Computed properties of Zn3SiS (P3m1)

Zn3SiS was modelled from Ca3SiSe (P3m1; itself a randomly generated crystal) by replacing Se by S, then replacing Ca by Zn.

How was it computed?
The geometry is from r2SCAN (our DFT code, 500 eV cutoff) under symmetry constraints. Values from PBEsol (GPAW) and the machine-learned potential MACE-MPA-0 follow a separate relaxation.

Computing times, on virtual CPUs of a shared Intel Xeon (Granite Rapids) server
Method | k-points | One run
r2SCAN (our DFT code) | 10×10×6 | 47 s on 1 CPU
r2SCAN (VASP) | 10×10×6 | not given
PBEsol (GPAW) | 10×10×6 | not given
r2SCAN+SOC (our DFT code) | 10×10×6 | 7.4 min on 1 CPU
MACE-MPA-0 | n/a | under 1 s on 1 CPU
One run is the wall time to compute the 5-atom cell from scratch, at fixed geometry with those k-points, plus any analysis of its bands, orbitals and charges, which differs between methods.

An atom moved by 1.2 Å as the cell relaxed, so its bonds may not be those that it was built with. A machine-learned potential finds that this structure, once disturbed, distorts and gains at least 82 meV per atom. The density of states is a broadened average over interpolated bands, and can be 20% or more from the value at the Fermi level itself. The formation energy's elemental references include the S8 molecule.

Where are the atoms?
Trigonal, P3m1 (No. 156), with a = 3.971 Å, c = 6.889 Å
Si 1a (0, 0, 0.272)
Zn 1c (2/3, 1/3, 0.291), 1b (1/3, 2/3, 0.470), 1c (2/3, 1/3, 0.915)
S 1b (1/3, 2/3, 0.804)

What does the calculation predict?
Method | Formation energy (eV/atom) | Volume per atom (Å³) | Density of states at E_F (states/eV per atom)
r2SCAN | −0.130 | 18.82 | 0.15
PBEsol | −0.065 | 18.36 | 0.17
MACE-MPA-0 | −0.086 | 19.75 | n/a

It has no band gap in r2SCAN, and the states at the Fermi level are mainly Zn p, Si p and Zn s.

What is known of its stability?
At 0 K, MACE-MPA-0 finds almost no stiffness against one strain.